Relaxed crystal structures

YF3 (P63/mmc), relaxed in HSE06:
{"group": "P6_3/mmc", "cell": {"a": 3.93, "c": 6.935}, "sites": [["Y", "2c", "1/3", "2/3", 0.25], ["F", "2b", 0, 0, 0.25], ["F", "4f", "1/3", "2/3", 0.5763]]}

YF3 (P-3m1), relaxed in HSE06:
{"group": "P-3m1", "cell": {"a": 3.946, "c": 4.346}, "sites": [["Y", "1a", 0, 0, 0], ["F", "1b", 0, 0, 0.5], ["F", "2d", "1/3", "2/3", 0.1048]]}

YF3 (P63/m), relaxed in HSE06:
{"group": "P6_3/m", "cell": {"a": 5.896, "c": 3.581}, "sites": [["Y", "2c", "1/3", "2/3", 0.25], ["F", "6h", 0.4078, 0.3227, 0.25]]}

YOF (P4/nmm), relaxed in HSE06:
{"group": "P4/nmm", "origin": 2, "cell": {"a": 3.831, "c": 5.457}, "sites": [["Y", "2c", 0.25, 0.25, 0.2098], ["O", "2a", 0.75, 0.25, 0], ["F", "2b", 0.75, 0.25, 0.5]]}

YF3 (Cmcm), relaxed in HSE06:
{"group": "Cmcm", "cell": {"a": 3.588, "b": 7.788, "c": 6.902}, "sites": [["Y", "4c", 0, 0.7482, 0.25], ["F", "4c", 0, 0.4492, 0.25], ["F", "8f", 0, 0.1581, 0.0665]]}
